Relaxed structures from a DFT study of CHNH adsorbed on Rh(111)

They can include metastable forms and reference structures, such as a clean host or a free molecule. Learned potentials proposed many of the starting structures, and made any amorphous part.

A slab (CH2NRh64), relaxed in rev-vdW-DF2 with the first 32 atoms held:
68
Lattice="10.7803 0 0 -5.3901 9.336 0 0 0 22.5" pbc="T T F"
Rh 0 1.556 6
Rh 2.695 1.556 6
Rh 5.39 1.556 6
Rh 8.085 1.556 6
Rh -1.347 3.89 6
Rh 1.347 3.89 6
Rh 4.043 3.89 6
Rh 6.738 3.89 6
Rh -2.695 6.224 6
Rh 0 6.224 6
Rh 2.695 6.224 6
Rh 5.39 6.224 6
Rh -4.043 8.558 6
Rh -1.348 8.558 6
Rh 1.348 8.558 6
Rh 4.043 8.558 6
Rh 1.347 0.778 8.2
Rh 4.043 0.778 8.2
Rh 6.738 0.778 8.2
Rh 9.433 0.778 8.2
Rh 0 3.112 8.2
Rh 2.695 3.112 8.2
Rh 5.39 3.112 8.2
Rh 8.085 3.112 8.2
Rh -1.347 5.446 8.2
Rh 1.347 5.446 8.2
Rh 4.043 5.446 8.2
Rh 6.738 5.446 8.2
Rh -2.695 7.78 8.2
Rh 0 7.78 8.2
Rh 2.695 7.78 8.2
Rh 5.39 7.78 8.2
Rh 2.681 0.004 10.366
Rh 5.377 0.01 10.362
Rh 8.076 0.002 10.368
Rh 1.342 2.337 10.366
Rh 6.728 2.34 10.365
Rh 9.422 2.336 10.363
Rh 4.035 2.359 10.398
Rh -0.009 4.667 10.37
Rh 2.693 4.668 10.368
Rh 5.387 4.667 10.362
Rh 8.074 4.669 10.365
Rh -1.367 6.998 10.361
Rh 1.345 6.997 10.355
Rh 4.042 6.996 10.373
Rh 6.717 6.99 10.393
Rh 5.379 9.334 10.365
Rh 2.672 1.55 12.534
Rh 5.384 1.51 12.525
Rh 8.087 1.542 12.536
Rh -0.006 1.556 12.528
Rh -1.358 3.888 12.536
Rh 1.33 3.884 12.534
Rh -2.69 6.228 12.528
Rh -0.019 6.223 12.528
Rh 2.63 6.255 12.512
Rh -4.056 8.559 12.533
Rh -1.361 8.552 12.526
Rh 1.328 8.557 12.524
Rh 4.022 8.578 12.533
Rh 6.776 3.861 12.618
Rh 5.384 6.256 12.601
Rh 4.031 3.872 12.66
C 5.561 3.965 14.182
N 4.863 5.127 14.217
H 4.324 5.393 15.048
H 5.596 3.329 15.078

A slab (CH2NRh64), relaxed in rev-vdW-DF2 with the first 32 atoms held:
68
Lattice="10.7803 0 0 -5.3901 9.336 0 0 0 22.5" pbc="T T F"
Rh 0 1.556 6
Rh 2.695 1.556 6
Rh 5.39 1.556 6
Rh 8.085 1.556 6
Rh -1.347 3.89 6
Rh 1.347 3.89 6
Rh 4.043 3.89 6
Rh 6.738 3.89 6
Rh -2.695 6.224 6
Rh 0 6.224 6
Rh 2.695 6.224 6
Rh 5.39 6.224 6
Rh -4.043 8.558 6
Rh -1.348 8.558 6
Rh 1.348 8.558 6
Rh 4.043 8.558 6
Rh 1.347 0.778 8.2
Rh 4.043 0.778 8.2
Rh 6.738 0.778 8.2
Rh 9.433 0.778 8.2
Rh 0 3.112 8.2
Rh 2.695 3.112 8.2
Rh 5.39 3.112 8.2
Rh 8.085 3.112 8.2
Rh -1.347 5.446 8.2
Rh 1.347 5.446 8.2
Rh 4.043 5.446 8.2
Rh 6.738 5.446 8.2
Rh -2.695 7.78 8.2
Rh 0 7.78 8.2
Rh 2.695 7.78 8.2
Rh 5.39 7.78 8.2
Rh 0.001 0.005 10.361
Rh -1.35 2.343 10.364
Rh 1.343 2.339 10.371
Rh 4.036 2.334 10.365
Rh 6.728 2.334 10.363
Rh -2.696 4.676 10.364
Rh -0.006 4.679 10.373
Rh 2.685 4.674 10.365
Rh 5.382 4.671 10.364
Rh -4.041 7.005 10.364
Rh -1.348 7.003 10.373
Rh 1.329 6.999 10.372
Rh 4.031 7.005 10.367
Rh -2.689 9.329 10.39
Rh -0.019 9.327 10.383
Rh 2.679 9.334 10.365
Rh -0.013 1.563 12.532
Rh 2.679 1.578 12.533
Rh 5.388 1.579 12.529
Rh 8.082 1.565 12.529
Rh -1.359 3.887 12.528
Rh 1.34 3.899 12.535
Rh 4.037 3.898 12.53
Rh 6.727 3.89 12.53
Rh -2.733 6.215 12.523
Rh 2.7 6.227 12.537
Rh 5.378 6.228 12.528
Rh -4.073 8.57 12.529
Rh 1.371 8.578 12.519
Rh 4.038 8.566 12.528
Rh -1.364 8.59 12.636
Rh 0.003 6.224 12.678
C -0.473 6.804 14.483
N -1.103 7.935 14.533
H -0.242 6.242 15.403
H -1.422 8.352 15.414

A slab (CH2NRh64), relaxed in rev-vdW-DF2 with the first 32 atoms held:
68
Lattice="10.7803 0 0 -5.3901 9.336 0 0 0 22.5" pbc="T T F"
Rh 0 1.556 6
Rh 2.695 1.556 6
Rh 5.39 1.556 6
Rh 8.085 1.556 6
Rh -1.347 3.89 6
Rh 1.347 3.89 6
Rh 4.043 3.89 6
Rh 6.738 3.89 6
Rh -2.695 6.224 6
Rh 0 6.224 6
Rh 2.695 6.224 6
Rh 5.39 6.224 6
Rh -4.043 8.558 6
Rh -1.348 8.558 6
Rh 1.348 8.558 6
Rh 4.043 8.558 6
Rh 1.347 0.778 8.2
Rh 4.043 0.778 8.2
Rh 6.738 0.778 8.2
Rh 9.433 0.778 8.2
Rh 0 3.112 8.2
Rh 2.695 3.112 8.2
Rh 5.39 3.112 8.2
Rh 8.085 3.112 8.2
Rh -1.347 5.446 8.2
Rh 1.347 5.446 8.2
Rh 4.043 5.446 8.2
Rh 6.738 5.446 8.2
Rh -2.695 7.78 8.2
Rh 0 7.78 8.2
Rh 2.695 7.78 8.2
Rh 5.39 7.78 8.2
Rh 10.769 0.006 10.362
Rh 1.338 2.342 10.364
Rh 4.04 2.333 10.364
Rh 6.733 2.334 10.364
Rh 9.427 2.34 10.367
Rh -2.695 4.674 10.366
Rh -0.003 4.679 10.375
Rh 2.685 4.676 10.364
Rh 5.386 4.671 10.363
Rh -4.043 7.005 10.366
Rh -1.339 7.001 10.372
Rh 1.338 7.002 10.372
Rh 4.031 7.007 10.366
Rh -2.689 9.333 10.364
Rh 0.008 9.327 10.381
Rh 2.677 9.329 10.392
Rh -0.007 1.563 12.53
Rh 2.681 1.566 12.528
Rh 5.374 1.584 12.531
Rh 8.082 1.573 12.533
Rh -1.357 3.902 12.534
Rh 1.343 3.887 12.531
Rh 4.034 3.892 12.528
Rh 6.73 3.897 12.529
Rh -2.719 6.228 12.536
Rh 2.716 6.211 12.524
Rh 5.385 6.23 12.528
Rh -4.059 8.566 12.529
Rh -1.394 8.583 12.523
Rh 4.052 8.568 12.53
Rh 1.347 8.588 12.629
Rh -0.018 6.224 12.674
C 0.367 6.852 14.484
N 1.007 7.975 14.531
H 0.085 6.318 15.406
H 1.284 8.419 15.413

A slab (CH2NRh64), relaxed in rev-vdW-DF2 with the first 32 atoms held:
68
Lattice="10.7803 0 0 -5.3901 9.336 0 0 0 22.5" pbc="T T F"
Rh 0 1.556 6
Rh 2.695 1.556 6
Rh 5.39 1.556 6
Rh 8.085 1.556 6
Rh -1.347 3.89 6
Rh 1.347 3.89 6
Rh 4.043 3.89 6
Rh 6.738 3.89 6
Rh -2.695 6.224 6
Rh 0 6.224 6
Rh 2.695 6.224 6
Rh 5.39 6.224 6
Rh -4.043 8.558 6
Rh -1.348 8.558 6
Rh 1.348 8.558 6
Rh 4.043 8.558 6
Rh 1.347 0.778 8.2
Rh 4.043 0.778 8.2
Rh 6.738 0.778 8.2
Rh 9.433 0.778 8.2
Rh 0 3.112 8.2
Rh 2.695 3.112 8.2
Rh 5.39 3.112 8.2
Rh 8.085 3.112 8.2
Rh -1.347 5.446 8.2
Rh 1.347 5.446 8.2
Rh 4.043 5.446 8.2
Rh 6.738 5.446 8.2
Rh -2.695 7.78 8.2
Rh 0 7.78 8.2
Rh 2.695 7.78 8.2
Rh 5.39 7.78 8.2
Rh 5.382 0.001 10.366
Rh 8.078 0.001 10.367
Rh 1.343 2.332 10.359
Rh 4.042 2.339 10.367
Rh 9.425 2.335 10.36
Rh 6.732 2.36 10.411
Rh -0.007 4.669 10.361
Rh 2.696 4.668 10.362
Rh 5.388 4.681 10.369
Rh 8.078 4.676 10.362
Rh -1.371 6.992 10.396
Rh 1.342 7.007 10.36
Rh 4.037 7.002 10.357
Rh 6.73 6.996 10.37
Rh -2.703 9.33 10.367
Rh 5.387 9.331 10.365
Rh -0.004 1.545 12.527
Rh 2.693 1.547 12.529
Rh 5.378 1.544 12.535
Rh 8.088 1.538 12.537
Rh -1.292 3.854 12.517
Rh 1.35 3.885 12.522
Rh 4 3.868 12.531
Rh 0.015 6.223 12.528
Rh 2.682 6.225 12.523
Rh -1.356 8.55 12.533
Rh 4.04 8.548 12.532
Rh -4.051 8.579 12.535
Rh 1.342 8.556 12.53
Rh -2.658 6.223 12.608
Rh 5.348 6.246 12.618
Rh 6.755 3.845 12.67
C 6.011 5.23 14.177
N 7.361 5.216 14.221
H 7.862 4.873 15.048
H 5.435 4.922 15.062

A slab (CH2NRh64), relaxed in rev-vdW-DF2 with the first 32 atoms held:
68
Lattice="10.7803 0 0 -5.3901 9.336 0 0 0 22.5" pbc="T T F"
Rh 0 1.556 6
Rh 2.695 1.556 6
Rh 5.39 1.556 6
Rh 8.085 1.556 6
Rh -1.347 3.89 6
Rh 1.347 3.89 6
Rh 4.043 3.89 6
Rh 6.738 3.89 6
Rh -2.695 6.224 6
Rh 0 6.224 6
Rh 2.695 6.224 6
Rh 5.39 6.224 6
Rh -4.043 8.558 6
Rh -1.348 8.558 6
Rh 1.348 8.558 6
Rh 4.043 8.558 6
Rh 1.347 0.778 8.2
Rh 4.043 0.778 8.2
Rh 6.738 0.778 8.2
Rh 9.433 0.778 8.2
Rh 0 3.112 8.2
Rh 2.695 3.112 8.2
Rh 5.39 3.112 8.2
Rh 8.085 3.112 8.2
Rh -1.347 5.446 8.2
Rh 1.347 5.446 8.2
Rh 4.043 5.446 8.2
Rh 6.738 5.446 8.2
Rh -2.695 7.78 8.2
Rh 0 7.78 8.2
Rh 2.695 7.78 8.2
Rh 5.39 7.78 8.2
Rh 5.387 0.001 10.362
Rh -1.347 2.334 10.356
Rh 1.35 2.336 10.36
Rh 4.041 2.34 10.366
Rh 6.734 2.338 10.36
Rh -0.005 4.686 10.394
Rh 2.686 4.681 10.365
Rh 5.381 4.673 10.361
Rh 8.08 4.669 10.36
Rh -1.35 7.005 10.362
Rh 1.336 7.008 10.356
Rh 4.026 7.003 10.365
Rh 6.732 7 10.366
Rh -2.674 9.324 10.382
Rh 2.677 9.331 10.394
Rh 5.39 9.333 10.36
Rh 0.008 1.551 12.525
Rh 2.7 1.551 12.53
Rh 5.383 1.612 12.527
Rh 8.102 1.592 12.532
Rh 1.347 3.848 12.525
Rh -1.371 3.857 12.532
Rh 4.023 3.911 12.532
Rh 6.718 3.901 12.528
Rh -2.747 6.203 12.527
Rh 5.362 6.231 12.532
Rh -4.036 8.556 12.53
Rh 4.079 8.58 12.525
Rh -0.069 6.114 12.615
Rh 2.684 6.231 12.596
Rh -1.366 8.569 12.582
Rh 1.408 8.672 12.615
C 1.256 7.051 13.969
N 0.06 7.752 14.053
H 1.717 6.782 14.934
H -0.288 7.958 14.998
